Relaxed structures from a DFT study of gaseous CN; name: cyano radical

They can include metastable forms and fragments. An ion may have rearranged or come apart. Learned potentials proposed many of the starting structures.

The neutral form of the molecule with SMILES [C]#N (1 C and 1 N atoms, doublet), relaxed in ωB97X-D3(BJ):
2
pbc="F F F"
C 0.568 0.116 -0.028
N -0.568 -0.116 0.028

The cation of the molecule with SMILES [C]#N (1 C and 1 N atoms, charge +1, triplet), relaxed in ωB97X-D3(BJ):
2
pbc="F F F"
C 0.594 0.15 -0.048
N -0.594 -0.15 0.048

The anion of the molecule with SMILES [C]#N (1 C and 1 N atoms, charge -1, singlet), relaxed in ωB97X-D3(BJ):
2
pbc="F F F"
C 0.569 0.122 -0.064
N -0.569 -0.122 0.064
